Relaxed point defects in ZnSnO3 (R-3)

Each is one defect in a periodic cell, named by the atoms that it adds and removes. Nearby atoms may have rearranged, and its site needn't be the most stable one. Unless it was free, the lattice is the bulk crystal's, which may come from another functional.

Zn in place of one Sn atom (O114Sn37Zn39, charge -2), relaxed in r2SCAN:
190
Lattice="0 0 -14.0587 7.9493 10.7089 4.6862 13.2489 -1.5298 -4.6862" pbc="T T T"
O 14.298 0.027 -17.614
Zn 10.613 0.002 -15.945
O 7.166 -0.13 -15.203
O 12.433 -0.127 -15.244
O 9.752 1.696 -15.218
O 15.074 1.7 -15.219
O 12.209 2.997 -15.201
O 15.132 4.472 -15.218
Sn 13.247 1.429 -14.305
Sn 7.946 1.524 -14.298
Sn 15.901 6.122 -14.3
Sn 10.612 3.047 -13.826
Sn 15.877 3.056 -13.823
Sn 18.56 7.655 -13.812
O 3.45 0.128 -12.943
O 8.713 0.124 -12.912
O 14.007 0.179 -12.861
O 6.347 1.567 -12.912
O 11.627 1.558 -12.909
O 3.483 2.907 -12.917
O 8.78 2.901 -12.918
O 14.059 2.923 -12.939
O 11.367 4.713 -12.911
O 16.667 4.714 -12.915
O 14.298 6.159 -12.917
O 16.729 7.489 -12.917
O 19.324 9.309 -12.926
Zn 5.3 -0.003 -12.151
Zn 10.63 -0.039 -12.208
Zn 7.948 4.583 -12.156
Zn 13.255 4.588 -12.168
Zn 15.906 9.179 -12.15
Zn 0.002 0 -11.906
Zn 2.646 1.517 -11.258
Zn 7.95 1.527 -11.276
Zn 13.273 1.499 -11.338
Zn 5.304 6.128 -11.276
Zn 10.599 6.12 -11.279
Zn 15.929 6.132 -11.267
O 1.625 0.005 -10.558
O 6.894 -0.034 -10.521
O 12.196 -0.028 -10.5
O 4.543 1.415 -10.531
O 9.818 1.408 -10.515
O 15.136 1.417 -10.505
O 7.121 3.221 -10.521
O 12.433 3.206 -10.523
O 4.254 4.569 -10.517
O 9.555 4.552 -10.522
O 14.861 4.569 -10.518
O 7.186 5.992 -10.524
O 12.477 5.991 -10.526
O 17.798 6.014 -10.514
O 9.773 7.806 -10.525
O 15.059 7.809 -10.531
O 12.195 9.142 -10.525
O 17.489 9.144 -10.532
Sn 5.296 3.066 -9.61
Sn 10.608 3.055 -9.62
Sn 15.902 3.066 -9.61
Sn 7.953 7.655 -9.606
Sn 13.246 7.651 -9.614
Sn 18.636 7.696 -9.618
Sn 5.282 -0.005 -9.14
Sn 10.594 0 -9.141
Sn 7.953 4.589 -9.134
Sn 13.249 4.587 -9.142
Sn 10.588 9.187 -9.126
Sn 15.913 9.163 -9.136
Zn -0.001 -0.001 -8.96
O 6.335 7.657 -8.256
O 16.937 7.654 -8.253
O 8.774 -0.156 -8.22
O 14.082 -0.161 -8.221
O 3.486 -0.139 -8.221
O 6.071 1.654 -8.231
O 11.366 1.658 -8.221
O 3.7 3.101 -8.226
O 9 3.093 -8.228
O 14.298 3.098 -8.222
O 6.133 4.429 -8.225
O 11.427 4.433 -8.234
O 16.732 4.428 -8.225
O 8.726 6.239 -8.229
O 14.014 6.244 -8.231
O 11.647 7.684 -8.231
O 8.774 9.021 -8.239
O 14.082 9.017 -8.229
O 19.338 8.98 -8.174
Zn 2.6 1.522 -7.521
Zn 7.944 1.533 -7.47
Zn 13.251 1.524 -7.475
Zn 5.297 6.121 -7.464
Zn 10.596 6.126 -7.463
Zn 15.896 6.126 -7.482
Zn 18.562 7.687 -6.651
Zn 5.295 3.06 -6.589
Zn 10.602 3.052 -6.591
Zn 15.899 3.059 -6.593
Zn 7.941 7.66 -6.572
Zn 13.223 7.67 -6.582
O 7.143 9.3 -5.87
O 1.827 0.161 -5.814
O 7.113 0.157 -5.836
O 12.415 0.166 -5.849
O 4.259 1.503 -5.827
O 9.545 1.49 -5.838
O 14.851 1.501 -5.84
O 7.178 2.931 -5.836
O 12.482 2.931 -5.84
O 9.778 4.741 -5.831
O 15.071 4.75 -5.84
O 4.472 4.756 -5.836
O 6.904 6.067 -5.845
O 12.205 6.078 -5.845
O 17.505 6.104 -5.836
O 9.834 7.513 -5.845
O 15.111 7.527 -5.832
O 12.39 9.347 -5.828
O 17.702 9.341 -5.819
Sn 0 0 -4.934
Sn 5.29 -0.006 -4.933
Sn 10.601 -0.006 -4.921
Sn 7.956 4.589 -4.925
Sn 13.249 4.586 -4.929
Sn 10.514 9.231 -4.932
Sn 15.891 9.18 -4.924
Sn 2.651 1.534 -4.454
Sn 5.304 6.136 -4.453
Sn 15.901 6.121 -4.456
Sn 7.946 1.526 -4.448
Sn 13.247 1.516 -4.442
Sn 10.606 6.139 -4.45
O 11.413 1.394 -3.57
O 11.4 7.78 -3.565
O 3.702 0.036 -3.534
O 8.989 0.032 -3.544
O 6.127 1.367 -3.541
O 3.427 3.188 -3.534
O 8.717 3.182 -3.539
O 14.02 3.184 -3.545
O 6.346 4.622 -3.546
O 11.648 4.626 -3.543
O 16.944 4.62 -3.548
O 8.784 5.953 -3.539
O 14.083 5.955 -3.545
O 6.086 7.759 -3.535
O 16.665 7.775 -3.536
O 9.051 9.197 -3.488
O 14.296 9.216 -3.539
O 19.595 9.217 -3.535
Zn 5.305 3.061 -2.784
Zn 10.601 3.061 -2.779
Zn 15.895 3.053 -2.778
Zn 13.244 7.644 -2.795
Zn 7.967 7.694 -2.835
Zn 18.551 7.655 -2.787
Zn 10.559 9.173 -1.965
Zn -0.001 0.001 -1.895
Zn 5.291 0 -1.904
Zn 7.952 4.592 -1.903
Zn 13.244 4.558 -1.896
Zn 15.899 9.179 -1.907
O 1.884 -0.126 -1.162
O 4.467 1.697 -1.153
O 4.529 4.47 -1.15
O 17.718 6.286 -1.152
O 14.849 7.617 -1.153
O 17.772 9.051 -1.153
O 6.899 3.027 -1.149
O 9.832 4.458 -1.15
O 7.121 6.269 -1.142
O 12.424 6.264 -1.145
O 9.557 7.601 -1.131
O 7.174 9.046 -1.128
O 12.458 9.048 -1.15
Sn 2.644 1.531 -0.235
Sn 5.299 6.13 -0.247
Sn 10.601 6.113 -0.237
Sn 5.298 3.063 0.237
Sn 7.951 7.646 0.232
Sn 13.246 7.65 0.231
O 6.07 4.718 1.145
O 14.023 9.304 1.139
O 8.996 6.146 1.152
O 6.129 7.485 1.152
O 11.432 7.485 1.151
O 8.718 9.302 1.152
Zn 10.592 9.179 1.899
O 6.898 9.14 3.525
